Relaxed structures from a DFT study of interstitial Si near the interface of SiO2 on Si3N4

They can include metastable forms and reference structures, such as a clean host or a free molecule. Learned potentials proposed many of the starting structures, and made any amorphous part.

A periodic cell (H11N81O75Si98, charge +1, net moment 1 μB), relaxed in r2SCAN:
265
Lattice="11.3 0 0 0 11.3 0 0.0291 0.0511 25.4063" pbc="T T T"
O 6.101 10.148 0.093
Si 6.785 8.653 0.226
O 10.476 10.54 0.244
O 9.035 5.712 0.32
N 10.616 7.814 0.34
Si 3.093 9.62 0.301
N 1.714 6.408 0.364
Si 9.567 2.195 0.649
O 4.921 5.943 0.823
N 4.117 8.341 0.824
N 1.566 9.213 0.867
Si 2.034 1.152 1.009
O 10.842 3.095 1.103
Si 6.055 4.818 1.074
N 3.457 11.199 1.092
N 8.175 2.995 1.185
Si 5.349 10.956 1.231
Si 9.949 6.573 1.315
Si 3.473 3.78 1.371
N 6.146 1.039 1.587
O 2.808 2.35 1.72
N 9.241 0.821 1.804
N 5.087 3.535 1.774
N 6.603 7.997 1.833
Si 10.62 11.05 1.797
Si 7.702 1.525 2.016
Si 1.537 6.121 2.012
N 0.758 0.737 2.094
N 11.168 5.56 2.142
N 2.607 4.846 2.341
N 7.053 5.277 2.403
Si 4.991 8.375 2.367
Si 10.967 3.898 2.503
Si 1.258 9.156 2.592
Si 7.937 3.858 2.673
N 5.078 10.057 2.684
Si 5.48 2.158 2.763
N 9.106 6.96 2.781
N 10.932 9.72 2.818
Si 7.38 6.924 2.953
N 1.523 7.525 3.031
H 10.231 9.05 3.114
Si 3.718 10.986 3.075
N 7.078 2.498 3.368
N 0.832 3.227 3.534
N 9.507 4.02 3.484
H 3.705 6.864 3.595
N 2.351 10.107 3.575
N 4.325 1.227 3.72
Si 0.74 1.517 3.745
N 4.512 7.462 3.728
H 9.677 1.298 3.815
Si 2.218 4.182 3.884
Si 9.822 5.923 3.979
N 10.485 1.13 4.393
N 6.991 7.293 4.631
N 2.253 5.619 4.72
Si 1.382 7.031 4.714
N 1.952 1.071 4.89
N 11.074 6.513 4.905
N 3.297 3.512 5.018
Si 3.482 1.865 5.188
H 7.269 2.438 5.237
N 8.642 5.409 5.199
Si 5.366 7.189 5.226
Si 1.907 10.644 5.203
Si 9.127 3.783 5.332
Si 10.314 0.222 5.822
N 0.358 10.329 5.773
N 8.021 2.625 5.896
Si 3.24 5.036 5.962
N 4.843 5.662 5.982
Si 7.991 6.754 5.986
H 11.182 3.043 6.12
N 2.082 7.795 6.06
N 10.501 3.774 6.27
N 3.176 10.197 6.258
N 8.955 10.62 6.37
N 9.376 7.611 6.518
H 5.608 10.721 6.499
N 5.169 8.296 6.567
N 4.188 1.581 6.722
Si 10.744 6.489 6.657
Si 3.455 8.544 6.798
Si 4.333 11.187 7.04
Si 9.307 9.101 7.237
N 10.811 0.902 7.281
N 2.32 5.253 7.405
Si 5.765 5.303 7.434
N 7.008 6.53 7.372
Si 0.401 10.675 7.478
Si 7.498 2.544 7.552
N 6.085 3.591 7.637
Si 1.651 6.883 7.658
Si 7.974 10.972 7.813
N 6.802 0.949 7.947
Si 6.375 8.14 7.908
N 7.683 9.247 7.943
Si 4.708 2.612 8.136
Si 10.358 3.925 8.053
N 1.671 0.259 8.211
N 0.656 3.218 8.23
N 10.825 9.375 8.156
N 3.113 7.754 8.286
Si 0.565 1.562 8.439
N 8.977 2.846 8.444
Si 2.004 4.144 8.657
N 4.878 5.612 8.844
N 4.251 10.921 8.759
N 3.301 3.151 8.913
N 8.91 0.023 9.205
N 0.736 7.073 9.204
Si 5.692 0.447 9.302
Si 4.229 7.085 9.43
N 10.305 4.9 9.506
N 5.596 8.185 9.486
Si 0.347 8.691 9.487
Si 2.639 11.045 9.52
Si 9.424 1.639 9.62
H 5.295 5.106 9.62
N 5.137 1.943 9.76
H 9.364 5.121 9.809
N 11.115 1.386 9.999
N 1.776 9.641 10.006
N 1.712 4.816 10.224
Si 0.286 5.784 10.265
N 6.511 10.715 10.335
Si 3.596 2.379 10.465
N 2.444 1.082 10.72
Si 8.092 11.286 10.703
Si 5.89 9.192 10.863
N 8.458 1.698 11.019
N 3.837 6.56 11.043
H 8.866 7.156 11.034
N 10.961 8.803 11.045
Si 0.675 0.96 11.419
Si 2.934 5.074 11.394
Si 1.233 9.313 11.603
N 3.695 3.541 11.762
Si 10.019 7.611 11.828
N 11.175 6.289 11.898
O 7.076 8.803 11.946
N 4.493 9.236 11.943
Si 3.786 7.693 12.347
N 8.728 10.851 12.256
N 0.989 10.798 12.361
Si 9.098 1.267 12.533
N 2.071 8.08 12.503
N 10.801 1.688 12.639
O 2.251 5.468 12.829
O 5.639 4.786 12.954
Si 1.167 6.663 12.987
Si 7.47 10.002 13.021
N 6.113 11.121 13.075
Si 4.555 3.593 13.3
N 9.631 8.22 13.377
Si 4.633 10.301 13.353
O 5.427 2.294 13.644
H 10.186 9.048 13.573
O 3.294 11.193 13.607
O 8.061 1.703 13.73
N 4.681 7.096 13.777
Si 6.034 6.007 13.938
O 7.478 6.798 13.93
Si 1.724 10.838 13.889
Si 6.529 1.2 14.007
Si 0.133 1.968 14.18
O 1.24 3.134 14.227
O 0.832 6.927 14.563
Si 8.426 7.99 14.56
O 0.914 0.644 14.708
O 3.636 3.795 14.675
N 7.601 9.5 14.676
O 1.508 9.504 14.752
N 4.875 9.584 14.93
O 10.282 2.286 15.25
O 6.203 5.19 15.345
Si 4.535 7.957 15.27
O 6.409 0.577 15.521
Si 2.283 3.322 15.466
Si 1.539 8.071 15.486
Si 6.311 10.232 15.653
O 3.061 7.681 15.855
O 9.111 7.784 16.009
O 2.455 1.899 16.297
O 5.635 7.423 16.372
O 1.541 4.369 16.519
Si 6.327 5.986 16.74
Si 10.248 2.021 16.836
O 10.507 5.776 16.848
O 0.819 8.243 16.918
O 8.751 1.556 17.162
Si 9.3 6.771 17.246
O 0.085 0.977 17.292
O 6.185 9.972 17.264
Si 1.692 0.911 17.397
Si 0.216 4.664 17.446
O 7.823 6.09 17.365
O 1.968 10.584 17.528
O 10.585 3.366 17.639
O 5.466 5.141 17.783
Si 1.208 9.261 18.124
O 4.669 2.791 18.419
Si 7.965 1.787 18.542
O 7.273 3.252 18.601
Si 5.831 10.769 18.628
O 9.68 7.469 18.677
O 4.373 0.153 18.778
O 6.829 0.703 18.75
O 2.25 1.571 18.778
Si 5.796 3.906 18.752
O 11.076 9.71 18.753
O 0.601 5.107 18.948
Si 3.818 1.63 19.161
O 2.057 8.382 19.238
Si 9.978 8.811 19.533
O 9.05 1.485 19.701
O 8.557 9.531 19.794
O 6.018 9.818 19.942
O 5.724 4.582 20.219
O 3.806 6.509 20.227
Si 0.74 4.929 20.539
Si 2.481 7.426 20.491
O 3.915 2.061 20.724
O 1.821 3.749 20.784
Si 7.354 9.805 20.853
O 1.313 6.392 21.006
O 10.623 8.676 21.036
Si 4.802 5.56 21.105
Si 8.966 0.932 21.21
O 10.672 4.465 21.347
O 7.668 11.277 21.507
Si 3.119 3.185 21.56
O 10.249 11.312 21.555
O 2.884 8.411 21.74
O 3.965 4.498 22.018
O 5.74 6.491 22.022
O 7.235 8.679 22.024
O 8.977 2.313 22.056
Si 10.818 9.906 22.089
O 1.086 10.222 22.388
Si 10.046 3.454 22.479
O 2.656 2.401 22.888
Si 6.769 7.376 22.873
Si 2.148 9.151 22.948
O 11.259 2.585 23.122
O 8.056 6.47 23.304
O 10.057 9.407 23.432
O 9.244 4.228 23.667
Si 1.398 2.827 23.774
O 1.242 8.086 23.784
O 1.396 4.508 23.852
O 3.606 6.494 24.027
O 3.157 9.793 24.079
Si 8.272 5.285 24.392
N 6.052 7.775 24.396
Si 2.495 5.429 24.619
H 9.704 1.745 24.7
O 1.518 1.742 25.006
O 6.834 4.777 25.007
Si 9.882 9.24 25.01
Si 4.646 7.143 25.116
O 3.35 4.184 25.227
O 8.346 8.985 25.34
Si 0.987 7.915 25.358

A periodic cell (H11N81O75Si98), relaxed in r2SCAN:
265
Lattice="11.3 0 0 0 11.3 0 0.0291 0.0511 25.4063" pbc="T T T"
O 6.299 10.124 0.154
O 10.498 10.601 0.226
N 1.752 6.445 0.339
Si 6.874 8.61 0.28
Si 3.206 9.721 0.309
O 9.018 5.893 0.386
N 10.711 7.871 0.411
Si 9.611 2.262 0.609
O 4.959 5.941 0.792
N 4.188 8.369 0.843
N 1.662 9.266 0.847
O 11.043 2.986 0.895
Si 1.123 2.062 1.023
Si 6.094 4.824 1.039
N 3.748 11.141 1.085
N 8.241 3.068 1.162
Si 3.45 3.847 1.334
Si 5.473 10.896 1.271
Si 10.012 6.645 1.427
N 6.205 1.043 1.545
O 2.527 2.549 1.653
N 5.069 3.533 1.697
N 9.239 0.869 1.766
Si 10.619 11.139 1.777
N 6.652 7.967 1.886
Si 7.725 1.579 1.968
Si 1.528 6.133 1.978
N 11.183 5.547 2.087
N 0.638 0.909 2.161
N 2.697 4.961 2.364
N 7.128 5.288 2.353
Si 5.044 8.41 2.409
Si 1.289 9.195 2.544
Si 5.479 2.159 2.675
Si 7.97 3.859 2.671
H 10.239 9.087 2.725
N 10.958 9.801 2.765
N 5.19 10.066 2.808
N 9.203 7.187 2.935
Si 3.733 11.028 2.882
Si 7.474 6.89 2.962
N 1.511 7.543 3.025
N 7.047 2.528 3.323
Si 10.849 4.61 3.487
N 2.351 10.195 3.494
N 4.27 1.292 3.614
H 3.639 6.949 3.586
H 9.676 1.281 3.726
N 0.783 3.421 3.713
N 9.334 3.857 3.652
N 4.493 7.471 3.747
Si 0.664 1.682 3.783
Si 2.268 4.288 3.874
N 10.42 1.22 4.408
Si 10.214 7.479 4.466
N 6.959 6.978 4.634
Si 1.207 7.088 4.748
N 2.25 5.723 4.765
N 10.964 5.841 4.79
N 1.912 1.153 4.884
N 3.326 3.563 5.003
Si 3.477 1.899 5.093
Si 1.891 10.711 5.1
Si 5.333 7.112 5.208
H 7.246 1.935 5.262
Si 8.96 3.475 5.311
N 0.342 10.374 5.686
Si 10.27 0.235 5.761
N 7.965 2.243 5.906
Si 3.227 5.043 5.958
N 8.624 5.021 5.966
Si 7.925 6.531 5.987
N 9.281 7.627 5.97
H 11.247 2.925 6.1
N 4.821 5.639 6.062
N 10.427 3.494 6.18
N 3.108 10.148 6.208
N 1.904 7.724 6.268
N 8.931 10.584 6.277
Si 10.345 5.273 6.357
H 5.571 10.691 6.403
N 5.133 8.268 6.534
N 4.162 1.547 6.657
Si 3.409 8.522 6.798
Si 4.297 11.146 6.949
Si 9.282 9.009 6.979
N 10.74 0.849 7.268
N 2.277 5.197 7.412
N 6.987 6.525 7.42
Si 0.359 10.624 7.386
Si 7.451 2.428 7.542
Si 5.786 5.241 7.466
N 6.073 3.515 7.62
Si 1.858 6.824 7.79
N 7.726 9.138 7.83
Si 7.993 10.875 7.761
N 6.782 0.828 7.947
Si 6.363 8.105 7.86
N 10.765 9.273 7.987
N 1.621 0.214 8.149
Si 4.669 2.545 8.077
N 0.59 3.186 8.24
Si 10.279 3.92 8.217
N 3.225 7.702 8.35
Si 0.516 1.51 8.389
N 8.922 2.793 8.459
Si 1.963 4.079 8.654
N 4.216 10.848 8.684
N 3.263 3.083 8.878
N 4.911 5.511 8.896
N 0.621 6.96 9.013
N 8.899 11.228 9.177
Si 5.659 0.36 9.252
Si 0.255 8.61 9.344
Si 2.599 10.979 9.434
Si 4.336 7.009 9.469
N 5.658 8.134 9.484
Si 9.401 1.545 9.571
N 5.1 1.86 9.707
N 10.236 4.813 9.711
H 5.309 4.971 9.658
N 1.705 9.562 9.887
N 11.089 1.32 9.959
N 1.725 4.822 10.2
Si 0.26 5.736 10.259
N 6.488 10.656 10.312
Si 3.578 2.309 10.422
H 9.5 4.59 10.365
N 2.419 1.008 10.669
Si 8.071 11.222 10.668
N 10.914 8.706 10.929
Si 5.902 9.14 10.854
N 8.444 1.632 10.978
N 3.881 6.511 11.062
H 8.815 7.053 11.086
Si 0.657 0.893 11.364
Si 2.949 5.037 11.374
Si 1.188 9.238 11.491
N 3.698 3.491 11.72
Si 9.992 7.555 11.805
N 11.19 6.269 11.889
N 4.496 9.198 11.921
O 7.075 8.762 11.95
N 8.726 10.799 12.223
Si 3.784 7.667 12.334
N 0.956 10.712 12.285
N 2.057 8.042 12.427
Si 9.097 1.212 12.487
N 10.799 1.639 12.591
O 2.261 5.436 12.807
O 5.634 4.776 12.938
Si 1.181 6.636 12.966
Si 7.465 9.976 13.005
N 6.112 11.1 13.042
Si 4.559 3.568 13.26
Si 4.633 10.278 13.319
N 9.642 8.195 13.354
O 3.281 11.159 13.526
O 5.441 2.279 13.609
H 10.22 9.006 13.553
O 8.07 1.669 13.686
N 4.675 7.085 13.774
Si 1.716 10.785 13.806
Si 6.03 5.997 13.928
O 7.479 6.79 13.922
Si 6.536 1.178 13.97
Si 0.136 1.93 14.128
O 1.231 3.11 14.173
O 0.868 6.905 14.546
Si 8.434 7.985 14.543
O 0.925 0.603 14.63
O 3.634 3.777 14.624
O 1.534 9.465 14.694
N 7.599 9.49 14.659
N 4.872 9.586 14.907
O 10.289 2.246 15.203
O 6.211 5.188 15.336
Si 4.543 7.958 15.261
Si 2.275 3.319 15.411
O 6.416 0.57 15.487
Si 1.555 8.058 15.475
Si 6.311 10.229 15.64
O 3.076 7.676 15.861
O 9.13 7.815 15.991
O 2.454 1.899 16.235
O 5.663 7.437 16.344
O 1.546 4.384 16.451
Si 6.355 6.002 16.723
Si 10.264 2.033 16.799
O 10.522 5.816 16.813
O 0.826 8.267 16.893
O 8.77 1.585 17.15
Si 9.327 6.814 17.239
O 0.106 0.997 17.259
O 7.852 6.118 17.34
O 6.187 9.987 17.25
Si 1.713 0.928 17.361
Si 0.233 4.696 17.397
O 1.987 10.604 17.482
O 10.602 3.396 17.567
O 5.496 5.172 17.77
Si 1.228 9.288 18.1
O 4.714 2.821 18.362
Si 8 1.814 18.542
O 7.307 3.28 18.603
Si 5.856 10.798 18.62
O 6.858 0.731 18.713
O 2.284 1.608 18.723
Si 5.828 3.938 18.744
O 9.7 7.522 18.664
O 11.098 9.745 18.724
O 4.399 0.19 18.752
O 0.62 5.151 18.886
Si 3.851 1.675 19.117
O 2.101 8.432 19.197
Si 10.001 8.867 19.537
O 9.085 1.502 19.694
O 8.576 9.581 19.79
O 6.047 9.864 19.938
O 5.752 4.634 20.196
O 3.854 6.588 20.21
Si 0.749 5.003 20.489
Si 2.518 7.494 20.474
O 3.948 2.145 20.661
O 1.844 3.831 20.711
O 1.332 6.464 20.936
Si 7.38 9.86 20.865
O 10.653 8.759 21.031
Si 4.848 5.633 21.091
Si 8.984 1.008 21.232
O 10.654 4.58 21.268
O 7.679 0.048 21.492
Si 3.141 3.266 21.497
O 10.252 0.079 21.614
O 2.894 8.48 21.715
O 8.954 2.435 22.009
O 3.987 4.569 21.972
O 5.804 6.547 21.999
O 7.262 8.739 22.031
Si 10.848 9.966 22.125
Si 10.037 3.579 22.431
O 1.119 10.278 22.399
O 2.662 2.466 22.794
Si 6.817 7.425 22.894
O 11.278 2.695 22.95
Si 2.192 9.206 22.965
O 8.12 6.534 23.293
O 10.099 9.421 23.45
Si 1.397 2.949 23.641
O 9.33 4.346 23.683
O 1.444 4.629 23.707
O 1.274 8.132 23.775
O 3.654 6.568 24.006
O 3.238 9.805 24.064
Si 8.34 5.389 24.435
N 6.112 7.782 24.419
Si 2.518 5.511 24.564
H 9.567 1.786 24.656
O 1.47 1.898 24.875
O 6.899 4.819 24.98
Si 9.95 9.254 25.042
Si 4.684 7.185 25.135
O 3.324 4.25 25.188
Si 1.066 7.978 25.367
O 8.44 8.885 25.364

A periodic cell (H11N81O75Si98), relaxed in r2SCAN:
265
Lattice="11.3 0 0 0 11.3 0 0.0291 0.0511 25.4063" pbc="T T T"
O 9.094 5.729 0.236
Si 6.864 8.604 0.22
O 6.329 10.139 0.153
N 1.895 6.499 0.303
N 10.732 7.811 0.303
Si 3.215 9.716 0.306
O 10.465 10.516 0.278
Si 9.534 2.106 0.622
O 4.94 5.907 0.738
N 4.192 8.353 0.8
N 1.661 9.269 0.845
Si 1.221 1.834 1.012
Si 6.07 4.786 1.012
O 11.013 2.919 1.062
N 3.769 11.118 1.107
N 8.217 2.97 1.171
Si 10.029 6.563 1.249
Si 3.484 3.761 1.258
Si 5.497 10.865 1.304
O 2.618 2.404 1.499
N 6.243 0.984 1.677
N 5.09 3.462 1.668
N 9.23 0.782 1.774
N 6.644 7.954 1.806
Si 10.576 11.003 1.848
N 0.025 5.543 1.881
Si 1.643 6.145 1.927
N 0.649 0.749 2.142
Si 7.749 1.532 2.093
N 2.687 4.846 2.285
N 7.04 5.261 2.341
Si 11.027 3.974 2.402
Si 5.04 8.367 2.37
Si 1.313 9.165 2.551
Si 5.512 2.144 2.745
Si 7.983 3.887 2.656
N 9.162 6.937 2.722
N 10.966 9.676 2.829
N 5.196 10.005 2.813
Si 7.419 6.888 2.898
Si 3.757 10.981 2.921
N 1.517 7.515 2.995
N 9.568 4.187 3.144
H 10.295 8.95 3.064
N 7.113 2.554 3.399
N 0.854 3.224 3.441
H 3.736 6.77 3.521
N 2.374 10.139 3.522
N 4.292 1.253 3.646
N 4.508 7.402 3.684
Si 0.682 1.534 3.802
Si 2.257 4.169 3.815
Si 9.751 5.802 3.916
H 9.711 1.84 4.245
N 10.412 1.128 4.394
N 6.979 7.261 4.583
N 2.264 5.596 4.665
Si 1.334 6.969 4.657
N 1.93 1.069 4.884
N 11.048 6.328 4.861
N 3.289 3.486 4.986
Si 3.479 1.837 5.125
N 8.548 5.316 5.056
Si 1.895 10.638 5.148
Si 5.347 7.142 5.179
H 7.552 2.652 5.319
H 10.513 3.477 5.3
N 0.329 10.359 5.739
Si 10.261 0.216 5.815
Si 9.302 4.007 5.913
Si 3.205 4.997 5.932
Si 7.963 6.683 5.914
N 4.809 5.616 5.958
N 2 7.747 6.022
N 8.18 2.717 6.125
N 3.109 10.152 6.259
N 8.925 10.572 6.366
N 9.357 7.545 6.453
N 5.106 8.238 6.537
H 5.566 10.672 6.504
Si 10.696 6.408 6.616
N 4.153 1.535 6.688
Si 3.379 8.485 6.759
Si 4.28 11.139 7.016
N 9.886 4.955 7.219
Si 9.279 9.033 7.184
N 10.721 0.868 7.306
N 6.97 6.483 7.313
N 2.253 5.19 7.366
Si 5.725 5.261 7.402
Si 0.363 10.659 7.454
Si 1.538 6.818 7.599
Si 7.454 2.52 7.657
N 6.023 3.544 7.652
Si 7.948 10.902 7.813
Si 6.331 8.084 7.855
N 7.653 9.176 7.91
N 6.788 0.896 7.973
Si 4.627 2.567 8.1
N 10.812 9.317 8.114
N 1.611 0.271 8.204
N 0.473 3.255 8.281
N 3.02 7.695 8.254
Si 0.478 1.569 8.418
N 8.915 2.783 8.63
Si 10.174 3.974 8.553
Si 1.913 4.115 8.643
N 4.199 10.887 8.743
N 4.827 5.579 8.81
N 3.195 3.078 8.878
N 0.616 6.974 9.207
N 8.873 11.208 9.235
Si 5.644 0.407 9.286
Si 4.17 7.054 9.384
N 5.542 8.152 9.443
Si 0.293 8.624 9.47
Si 2.587 11.017 9.49
H 5.271 5.097 9.588
Si 9.396 1.499 9.669
N 5.074 1.906 9.729
N 11.086 1.319 10.011
N 10.231 4.826 10.007
N 1.734 9.596 9.98
N 1.719 4.8 10.238
N 6.45 10.672 10.337
Si 3.546 2.344 10.44
Si 0.293 5.765 10.406
N 2.412 1.037 10.728
H 9.56 4.62 10.731
Si 8.039 11.193 10.723
Si 5.848 9.14 10.831
N 3.832 6.543 11.025
N 8.422 1.592 11.061
N 10.944 8.755 11.05
H 8.863 7.088 11.172
Si 0.667 0.899 11.413
Si 2.951 5.054 11.386
Si 1.223 9.268 11.586
N 3.709 3.514 11.735
Si 10.032 7.587 11.903
O 7.027 8.746 11.933
N 4.469 9.213 11.929
N 11.214 6.297 12.028
Si 3.789 7.667 12.334
N 8.706 10.748 12.267
N 0.98 10.743 12.366
N 2.086 8.066 12.52
Si 9.09 1.157 12.553
N 10.782 1.617 12.639
O 2.301 5.456 12.843
O 5.666 4.773 12.931
Si 7.425 9.936 13.019
Si 1.223 6.652 13.051
N 6.096 11.086 13.07
Si 4.585 3.571 13.258
Si 4.609 10.279 13.332
N 9.654 8.222 13.444
O 5.469 2.282 13.611
H 10.192 9.062 13.634
O 3.286 11.194 13.593
O 8.083 1.608 13.77
N 4.697 7.071 13.769
Si 6.055 5.987 13.928
O 7.503 6.781 13.945
Si 1.724 10.808 13.886
Si 6.528 1.157 14.003
O 1.293 3.068 14.135
Si 0.146 1.937 14.154
O 3.669 3.773 14.637
O 0.899 6.901 14.626
Si 8.426 7.988 14.593
O 0.894 0.603 14.711
N 7.559 9.47 14.682
O 1.563 9.482 14.773
N 4.842 9.563 14.913
O 10.336 2.356 15.233
O 6.23 5.162 15.332
Si 4.553 7.931 15.26
Si 2.301 3.307 15.396
O 6.368 0.553 15.521
Si 1.589 8.062 15.527
Si 6.269 10.209 15.648
O 3.104 7.651 15.902
O 9.089 7.826 16.059
O 2.462 1.902 16.255
O 5.683 7.41 16.339
O 1.533 4.366 16.417
Si 6.361 5.97 16.721
Si 10.264 2.075 16.814
O 10.516 5.804 16.807
O 0.846 8.254 16.939
O 8.751 1.628 17.091
O 0.084 1.015 17.277
Si 9.316 6.783 17.261
O 6.13 9.948 17.257
Si 1.692 0.94 17.368
Si 0.245 4.697 17.383
O 7.851 6.069 17.366
O 1.969 10.619 17.503
O 10.611 3.409 17.636
O 5.487 5.139 17.761
Si 1.222 9.301 18.122
O 4.692 2.797 18.387
Si 7.977 1.786 18.489
O 7.289 3.249 18.615
Si 5.822 10.776 18.613
O 6.837 0.702 18.661
O 2.257 1.61 18.741
Si 5.813 3.912 18.741
O 9.713 7.469 18.693
O 11.079 9.737 18.731
O 4.371 0.172 18.787
O 0.695 5.179 18.852
Si 3.822 1.657 19.139
O 2.098 8.46 19.229
Si 9.997 8.833 19.532
O 9.089 1.42 19.602
O 8.566 9.54 19.765
O 6.031 9.846 19.932
O 5.729 4.605 20.195
O 3.828 6.56 20.187
Si 0.753 5.015 20.453
Si 2.518 7.494 20.475
O 3.908 2.118 20.69
O 1.815 3.824 20.74
Si 7.375 9.832 20.834
O 1.326 6.467 20.946
O 10.651 8.735 21.027
Si 8.991 0.96 21.144
Si 4.822 5.612 21.071
O 10.625 4.59 21.177
Si 3.116 3.252 21.514
O 7.69 11.316 21.456
O 10.273 0.067 21.553
O 2.933 8.472 21.715
O 8.942 2.402 21.884
O 3.967 4.556 21.973
O 5.778 6.545 21.955
O 7.267 8.72 22.008
Si 10.868 9.963 22.086
Si 10 3.56 22.301
O 1.141 10.28 22.353
O 2.635 2.476 22.837
Si 6.794 7.409 22.85
O 11.251 2.707 22.85
Si 2.217 9.222 22.941
O 8.077 6.487 23.238
O 10.115 9.466 23.425
Si 1.326 2.957 23.612
O 9.248 4.266 23.551
O 1.296 8.15 23.745
O 1.387 4.623 23.765
O 3.687 6.527 23.926
O 3.236 9.836 24.059
Si 8.297 5.309 24.335
N 6.09 7.785 24.367
Si 2.556 5.491 24.527
H 9.75 1.754 24.644
O 1.248 1.867 24.833
O 6.881 4.758 24.952
Si 9.946 9.208 24.998
O 3.355 4.205 25.119
Si 4.676 7.165 25.087
Si 1.104 7.98 25.334
O 8.437 8.797 25.284
